Mo4CoP (I422)

This crystal was modelled from Ta4CoP (I422; itself a constructed crystal) by replacing Ta by Mo.

Method
We optimised the atoms and lattice with plane-wave r2SCAN in our DFT code, keeping the symmetry. For comparison we relaxed it with the hybrid HSE06 (our DFT code).

Computing times, on virtual CPUs of a shared Intel Xeon server
Method | k-points | One run
r2SCAN (our DFT code) | 10×10×10 | 2.2 min on 1 CPU
TM (VASP) | 10×10×10 | not given
r2SCAN+SOC (our DFT code) | 10×10×10 | 3.1 min on 2 CPUs
HSE06 (our DFT code) | 8×8×8 | 1.8 min on 6 CPUs
HISS (our DFT code) | 8×8×8 | 89 s on 6 CPUs
PBEsol+DMFT (w2dynamics) | 12×12×12 | not given
One run is the wall time to compute the 6-atom cell from scratch, at fixed geometry with those k-points, plus any analysis of its bands, orbitals and charges, which differs between methods. DMFT's k-points and times are for primitive cells, which can have fewer atoms, and one run covers its bands and all the iterations of its loop.

The properties listed below are for a state with no moment on Co. The formation energy's elemental references include orthorhombic P. The plasma energy is the unscreened one, from the bands' slopes on the Fermi surface, which was sampled on a fine grid of its own, and not on the k-mesh. It is not the plasmon's energy, which is shifted by transitions between bands. Among metals that have been measured, Drude fits to optical data mostly come within 10% of such values for simple and noble metals. They are up to about 40% lower for transition metals and their compounds, and lower still for strongly correlated ones. The mean over directions is a root mean square. The resistivity is only the part that phonons cause in a perfect, ordered crystal, by the Boltzmann equation with harmonic phonons and no thermal expansion. In tests, half of 74 compounds measured 1.1 to 2 times r2SCAN's value, or 1.2 to 2.1 times PBEsol's, in part from their defects. A quarter measured more, carbides often several times as much, and a few about a third less than was computed. With a mean free path under about 3 nm a real metal's resistivity begins to saturate. That is left out, and may be why PBEsol puts titanium's and vanadium's about 25% high. Vanadium's is 60% high in r2SCAN, which makes its coupling too strong. The mean over directions is the inverse of the mean conductivity, and is near a polycrystal's value. HSE06 tends to make a metal's bands too wide and its moments too large, so a GGA is often nearer to measurement.

Structure
The crystal is tetragonal (I422). Its primitive cell in fractional coordinates:
a, b, c = 4.81, 4.81, 4.81 Å; α, β, γ = 103.98°, 103.98°, 121.12°
P 0.5 0.5 0
Co 0 0 0
Mo 0.9069 0.4069 0.8138
Mo 0.4069 0.5931 0.5
Mo 0.5931 0.0931 0.1862
Mo 0.0931 0.9069 0.5

Properties
Formation energy (eV/atom): r2SCAN gives −0.207, HSE06 gives −0.100
Volume per atom (Å³): r2SCAN gives 13.83, HSE06 gives 13.58
Resistivity from phonons at 300 K (mean over directions), in μΩ cm: r2SCAN gives 137
Drude plasma energy (mean over directions), in eV: r2SCAN gives 2.74

It has no band gap in r2SCAN, and the states at the Fermi level are mainly Mo d and Co d. It has none in HSE06 or HISS either. PBEsol in our DFT code disagrees on the resistivity from phonons at 300 K (mean over directions), giving 102 μΩ cm. Dynamical mean-field theory (PBEsol+DMFT in w2dynamics; U = 7.3 eV and J = 0.88 eV on Co d; U = 3.2 eV and J = 0.53 eV on Mo d; a static U of 2 eV on P p) describes the paramagnet at 600 K. Such results depend on U and J, and some true Mott insulators stay metals. The paramagnet is a Fermi liquid. It has a mass enhancement of 1.2 and no large unscreened d moment.

Stability
At 0 K, r2SCAN finds no imaginary vibration in a supercell of 384 atoms.